Relaxed surfaces of Ga2BeSiN4 (I-4)

Miller indices refer to the conventional cell with roughly a = 4.3 Å, c = 8.5 Å. A slab's termination, or an adsorbate's site, needn't be the most stable one. Unless it was free, the lattice is the bulk crystal's, which may come from another functional.

A (103) slab (10 Be, 20 Ga, 40 N and 10 Si atoms), relaxed in r2SCAN with the first 30 atoms held:
80
Lattice="7.9959 0 0 2.3012 8.2647 0 0 0 25.7315" pbc="T T F"
N 5.628 1.619 10.802
N 6.779 5.751 10.802
Si 6.787 0.337 11.097
Si 7.938 4.469 11.097
N 0.375 0.993 11.465
N 1.525 5.125 11.465
Ga 2.789 3.676 11.687
Ga 3.94 7.808 11.687
N 3.382 0.325 11.997
N 4.533 4.457 11.997
Ga 5.636 2.883 12.276
Ga 6.787 7.016 12.276
N 7.466 3.503 12.482
N 8.617 7.635 12.482
Be 8.484 2.091 12.866
Be 9.634 6.223 12.866
N 2.177 2.58 13.16
N 3.327 6.712 13.16
Si 3.335 1.298 13.455
Si 4.486 5.43 13.455
N 4.919 1.954 13.824
N 6.069 6.087 13.824
Ga 6.183 0.505 14.045
Ga 7.333 4.637 14.045
N 7.926 1.286 14.356
N 9.077 5.418 14.356
Ga 2.185 3.844 14.634
Ga 3.335 7.977 14.634
N 2.864 0.332 14.84
N 4.014 4.464 14.84
Ga 2.122 0.871 7.005
N 3.336 2.279 7.223
N 4.675 7.105 7.224
Ga 5.634 5.474 7.566
Ga 4.691 1.073 7.796
N 6.455 1.45 7.806
N 7.451 5.616 7.801
Be 8.516 4.522 8.35
N 2.13 4.704 8.414
Be 7.404 0.342 8.462
N 1.049 0.638 8.558
Si 3.278 3.475 8.584
N 4.906 4.159 8.851
Si 4.55 7.629 8.868
N 3.849 0.021 9.221
Ga 6.24 2.758 9.195
Ga 7.415 6.822 9.273
N 7.958 3.496 9.645
N 9.159 7.576 9.669
Ga 2.26 5.973 9.82
Ga 1.12 1.987 9.936
N 2.955 2.549 10.11
N 4.073 6.605 10.159
Be 3.967 1.146 10.541
Be 5.1 5.259 10.518
Be 5.04 3.056 15.173
Be 6.194 7.183 15.18
N 6.699 3.551 15.549
N 7.868 7.642 15.489
Si 7.854 2.287 15.798
Si 9.006 6.351 15.848
N 1.445 2.897 16.194
N 2.605 7.043 16.173
Ga 2.687 1.463 16.457
Ga 3.879 5.633 16.46
N 4.473 2.159 16.674
N 5.638 6.334 16.804
Ga 5.558 0.527 17.009
Ga 6.845 4.848 17.105
N 7.405 1.227 17.196
N 8.616 5.368 17.17
Be 1.706 4.189 17.29
Be 2.842 8.234 17.305
N 3.23 4.435 17.831
N 2.008 0.309 17.862
Si 4.477 3.373 17.853
Si 5.672 7.617 17.977
N 5.974 3.747 18.548
N 7.127 8.111 18.571
Ga 6.924 2.179 18.76
